Relaxed point defects in Mg2C3 (Pnnm)

Each is one defect in a periodic cell, named by the atoms that it adds and removes. Nearby atoms may have rearranged, and its site needn't be the most stable one. Unless it was free, the lattice is the bulk crystal's, which may come from another functional.

B in place of one C atom (BC47Mg32, atomic moments summing to 0.5 μB), loosely relaxed in r2SCAN+rVV10:
80
Lattice="0 10.5211 0 6.3869 5.2606 -7.4114 -6.3869 5.2606 -7.4114" pbc="T T T"
Mg 1.345 8.46 -11.134
C -0.741 9.427 -11.141
C 0.001 10.521 -11.14
C 0.743 11.616 -11.144
Mg -1.343 12.582 -11.135
Mg 1.341 13.729 -11.133
C -0.741 14.686 -11.122
C 0.002 15.782 -11.126
C 0.744 16.879 -11.125
Mg -1.338 17.835 -11.136
C -2.423 6.806 -9.275
C 3.923 6.8 -9.27
C -3.168 7.9 -9.279
C 3.175 7.891 -9.272
C -3.911 8.997 -9.28
C 2.425 8.984 -9.274
Mg 4.51 9.942 -9.269
Mg -1.856 9.957 -9.272
Mg -4.509 11.1 -9.271
Mg 1.859 11.086 -9.273
C 3.914 12.046 -9.283
C -2.423 12.057 -9.277
C 3.171 13.143 -9.279
C -3.173 13.151 -9.271
C -3.921 14.242 -9.266
C 2.426 14.238 -9.272
Mg -1.854 15.215 -9.27
Mg 1.856 16.349 -9.271
Mg 4.51 15.206 -9.204
Mg -4.508 16.357 -9.206
C 0.001 5.261 -7.412
C 0.748 6.354 -7.414
C -5.63 6.469 -7.414
Mg -1.337 7.31 -7.413
Mg 5.065 7.343 -7.413
Mg -5.026 8.526 -7.412
Mg 1.352 8.456 -7.411
C -0.736 9.422 -7.411
C 5.606 9.455 -7.409
C -6.385 10.521 -7.411
C 0.001 10.521 -7.412
C -5.603 11.588 -7.413
C 0.738 11.621 -7.413
Mg 5.029 12.517 -7.413
Mg -1.349 12.587 -7.413
Mg -5.064 13.7 -7.412
Mg 1.34 13.733 -7.412
C 5.632 14.575 -7.411
C -0.747 14.689 -7.411
Mg -1.854 4.693 -5.553
Mg 4.51 4.686 -5.619
Mg -4.507 5.836 -5.62
Mg 1.857 5.827 -5.555
C -2.424 6.807 -5.554
C 3.923 6.802 -5.558
C 3.175 7.892 -5.553
Mg 4.509 9.943 -5.554
Mg -1.856 9.957 -5.552
Mg -4.508 11.1 -5.556
Mg 1.86 11.085 -5.553
C -2.423 12.056 -5.551
C -3.173 13.15 -5.554
C -3.921 14.241 -5.556
C -3.169 7.901 -5.546
C -3.911 8.998 -5.542
C 2.425 8.986 -5.548
C 3.915 12.045 -5.544
C 3.171 13.141 -5.545
C 2.426 14.236 -5.549
Mg 1.341 3.209 -3.689
C -0.742 4.164 -3.701
C 0.001 5.26 -3.7
C 0.744 6.357 -3.704
Mg -1.338 7.313 -3.691
Mg 1.344 8.46 -3.69
C -0.742 9.427 -3.681
C 0 10.522 -3.685
C 0.743 11.616 -3.684
Mg -1.344 12.583 -3.691
B 0.001 0.001 -0.001

B in place of one C atom (BC47Mg32, charge +1), loosely relaxed in r2SCAN+rVV10:
80
Lattice="0 10.5211 0 6.3869 5.2606 -7.4114 -6.3869 5.2606 -7.4114" pbc="T T T"
C 0.004 15.815 -14.814
C -0.739 9.426 -11.165
C 0 10.518 -11.173
C 0.742 11.615 -11.178
Mg 1.352 8.458 -11.126
Mg -1.343 12.595 -11.137
Mg 1.339 13.737 -11.139
C -0.733 14.689 -11.129
C 0.006 15.788 -11.133
C 0.745 16.886 -11.13
Mg -1.328 17.836 -11.136
C -2.396 6.817 -9.275
C 3.89 6.808 -9.273
C -3.153 7.906 -9.267
C 3.155 7.909 -9.271
C -3.904 8.997 -9.257
C 2.422 9.011 -9.264
Mg -1.843 9.952 -9.269
Mg 4.503 9.966 -9.273
Mg -4.496 11.106 -9.255
Mg 1.854 11.107 -9.266
C -2.405 12.049 -9.27
C 3.916 12.068 -9.275
C -3.149 13.14 -9.264
C 3.168 13.161 -9.272
C -3.897 14.233 -9.263
C 2.414 14.25 -9.268
Mg -1.811 15.212 -9.265
Mg 4.45 15.242 -9.252
Mg -4.393 16.326 -9.268
Mg 1.817 16.36 -9.264
C 0.004 5.268 -7.405
B -5.739 6.364 -7.405
C 0.74 6.368 -7.404
Mg -1.331 7.321 -7.407
Mg 4.949 7.403 -7.407
Mg 1.342 8.47 -7.402
Mg -5.046 8.567 -7.402
C -0.731 9.427 -7.405
C 5.587 9.501 -7.402
C 0.002 10.526 -7.404
C -5.595 11.619 -7.402
C 0.736 11.628 -7.402
Mg 5.025 12.468 -7.407
Mg -1.335 12.59 -7.408
Mg -5.025 13.75 -7.402
Mg 1.339 13.736 -7.401
C 5.592 14.561 -7.404
C -0.732 14.689 -7.405
C 6.273 15.684 -7.405
Mg 4.448 4.722 -5.558
Mg -4.496 11.106 -5.551
Mg -1.804 4.689 -5.545
Mg -4.397 5.805 -5.536
Mg 1.817 5.837 -5.542
C -2.399 6.815 -5.54
C 3.888 6.809 -5.544
C -3.155 7.905 -5.541
C 3.154 7.91 -5.538
C -3.905 8.997 -5.542
C 2.42 9.012 -5.538
Mg -1.843 9.951 -5.542
Mg 4.502 9.967 -5.533
Mg 1.854 11.107 -5.538
C -2.403 12.049 -5.545
C 3.918 12.067 -5.54
C -3.147 13.14 -5.543
C 3.168 13.159 -5.535
C -3.893 14.234 -5.536
C 2.414 14.247 -5.531
Mg 1.339 3.218 -3.66
C -0.735 4.167 -3.679
C 0.005 5.266 -3.674
C 0.744 6.364 -3.676
Mg -1.329 7.315 -3.677
Mg 1.353 8.458 -3.675
Mg -1.343 12.597 -3.675
C -0.74 9.427 -3.643
C -0.002 10.519 -3.635
C 0.739 11.618 -3.628

B in place of one C atom (BC107Mg72, charge -1), relaxed in r2SCAN+rVV10:
180
Lattice="-6.3869 -5.2606 -11.117 6.3869 5.2606 -11.117 12.7739 -5.2606 -3.7057" pbc="T T T"
C 10.319 -3.715 -24.082
C 12.772 -5.259 -22.227
C 7.136 -4.167 -22.237
C 13.526 -4.169 -22.231
Mg 5.041 -3.202 -22.232
Mg 11.444 -3.213 -22.246
Mg 7.714 -2.057 -22.244
C 8.829 -6.799 -20.376
Mg 10.915 -5.832 -20.389
Mg 8.24 -4.691 -20.381
C 3.947 -3.734 -20.376
C 10.326 -3.72 -20.382
C 3.198 -2.636 -20.376
C 9.574 -2.629 -20.382
C 2.452 -1.545 -20.376
C 8.821 -1.538 -20.382
Mg 4.504 -0.56 -20.38
Mg 1.814 0.586 -20.449
Mg 7.724 -7.33 -18.516
C 5.641 -6.356 -18.523
C 6.389 -5.262 -18.523
C 12.771 -5.258 -18.532
C 7.135 -4.166 -18.525
C 13.518 -4.164 -18.532
Mg 5.051 -3.202 -18.536
Mg 11.444 -3.196 -18.537
Mg 7.714 -2.058 -18.527
Mg 14.11 -2.061 -18.533
Mg 1.326 -2.046 -18.539
C -0.756 -1.088 -18.525
C 5.633 -1.091 -18.531
C 12.023 -1.09 -18.533
C 6.385 -0.001 -18.527
C 9.593 -7.872 -16.693
C 8.858 -6.77 -16.693
Mg 4.519 -5.832 -16.675
Mg 10.919 -5.824 -16.678
Mg 1.857 -4.688 -16.679
Mg 8.256 -4.68 -16.673
C 3.946 -3.716 -16.677
C 10.346 -3.709 -16.677
C 3.194 -2.625 -16.678
C 9.59 -2.621 -16.678
C 2.442 -1.534 -16.678
C 8.834 -1.532 -16.678
C 15.217 -1.549 -16.69
Mg 4.528 -0.57 -16.673
Mg 10.923 -0.571 -16.673
Mg 1.855 0.576 -16.683
Mg 8.249 0.577 -16.669
C 3.945 1.539 -16.67
C 7.157 -9.317 -14.823
Mg 5.112 -8.462 -14.823
Mg 7.746 -7.298 -14.823
C 5.618 -6.311 -14.822
C -0.003 -5.259 -14.823
C 6.389 -5.239 -14.822
C 0.744 -4.165 -14.827
C 7.155 -4.153 -14.822
C 13.525 -4.169 -14.823
Mg -1.336 -3.196 -14.827
Mg 5.064 -3.209 -14.822
Mg 11.452 -3.195 -14.821
Mg 1.327 -2.061 -14.833
Mg 7.721 -2.054 -14.823
Mg 14.127 -2.06 -14.824
C -0.75 -1.09 -14.825
C 5.635 -1.091 -14.821
C 12.032 -1.093 -14.823
C 6.386 0.002 -14.819
C 12.783 0 -14.824
C 7.137 1.094 -14.818
C 13.534 1.091 -14.825
Mg 5.051 2.068 -14.81
C 3.185 -7.885 -12.967
C 9.593 -7.872 -12.951
C 2.433 -6.788 -12.968
C 8.857 -6.771 -12.952
Mg -1.878 -5.822 -12.97
Mg 4.513 -5.835 -12.971
Mg 10.92 -5.826 -12.963
Mg 1.85 -4.691 -12.973
Mg 8.259 -4.678 -12.971
C -2.443 -3.712 -12.982
C 3.939 -3.72 -12.969
C 10.35 -3.714 -12.965
C 3.181 -2.634 -12.972
C 9.593 -2.627 -12.968
C 2.424 -1.547 -12.975
C 8.835 -1.541 -12.971
C 15.217 -1.549 -12.958
Mg 4.516 -0.582 -12.968
Mg 10.924 -0.57 -12.966
Mg 17.345 -0.584 -13.038
Mg 1.853 0.566 -12.976
Mg 8.261 0.574 -12.968
Mg 14.653 0.561 -12.969
C 3.917 1.51 -12.988
C 10.341 1.528 -12.972
C 3.181 2.612 -12.988
C 9.589 2.625 -12.974
Mg -4.572 -4.676 -12.901
Mg 7.723 -7.328 -11.13
C -0.76 -6.351 -11.114
C 5.637 -6.354 -11.122
C -0.01 -5.26 -11.115
C 6.388 -5.262 -11.121
C 0.741 -4.168 -11.116
C 7.138 -4.169 -11.119
C 13.524 -4.17 -11.115
Mg -1.353 -3.201 -11.116
Mg 5.053 -3.207 -11.117
Mg 11.447 -3.2 -11.106
Mg 1.322 -2.065 -11.12
Mg 7.71 -2.051 -11.118
Mg 14.111 -2.065 -11.113
C -0.751 -1.091 -11.116
C 5.618 -1.108 -11.117
C 12.03 -1.096 -11.112
C 0 0 -11.116
C 6.385 -0.022 -11.117
C 12.776 -0.001 -11.116
C 7.156 1.051 -11.117
Mg 5.028 2.038 -11.118
Mg 7.662 3.201 -11.118
C 5.617 4.057 -11.116
C 8.828 -6.8 -9.269
Mg 4.525 -5.837 -9.271
Mg 10.919 -5.837 -9.257
Mg 1.851 -4.69 -9.267
Mg 8.246 -4.69 -9.267
C -2.443 -3.712 -9.25
C 3.94 -3.728 -9.261
C 10.332 -3.727 -9.261
C 3.184 -2.639 -9.262
C 9.58 -2.635 -9.261
C 2.427 -1.552 -9.262
C 8.828 -1.545 -9.262
Mg 4.518 -0.581 -9.266
Mg 10.916 -0.573 -9.261
Mg 1.855 0.564 -9.261
Mg 8.256 0.572 -9.265
C 3.916 1.51 -9.247
C 3.181 2.612 -9.247
C 6.389 -5.26 -7.413
C 0.751 -4.17 -7.407
C 7.141 -4.169 -7.409
C 13.53 -4.172 -7.415
Mg -1.336 -3.199 -7.407
Mg 5.059 -3.203 -7.412
Mg 11.449 -3.214 -7.4
Mg 1.33 -2.064 -7.402
Mg 7.723 -2.059 -7.403
C -0.744 -1.097 -7.408
C 5.639 -1.095 -7.415
C 0.003 -0.003 -7.408
C 6.386 0.001 -7.417
C 7.133 1.095 -7.418
Mg 5.049 2.069 -7.423
Mg 8.27 -4.701 -5.56
C 3.952 -3.723 -5.556
C 10.321 -3.716 -5.564
C -3.194 -2.63 -5.558
C 3.2 -2.631 -5.557
C 9.576 -2.625 -5.563
C 2.448 -1.541 -5.557
C 8.827 -1.526 -5.563
Mg 4.535 -0.57 -5.56
Mg 1.859 0.572 -5.551
C 3.945 1.539 -5.562
C 3.193 2.63 -5.558
Mg 10.96 -5.847 -5.49
Mg 5.061 -3.204 -3.696
Mg 7.732 -2.058 -3.708
Mg 1.329 -2.048 -3.693
C -0.752 -1.091 -3.709
C 5.638 -1.093 -3.702
C 0.002 -0.002 -3.713
C 2.455 -1.546 -1.858
B 0 0 0
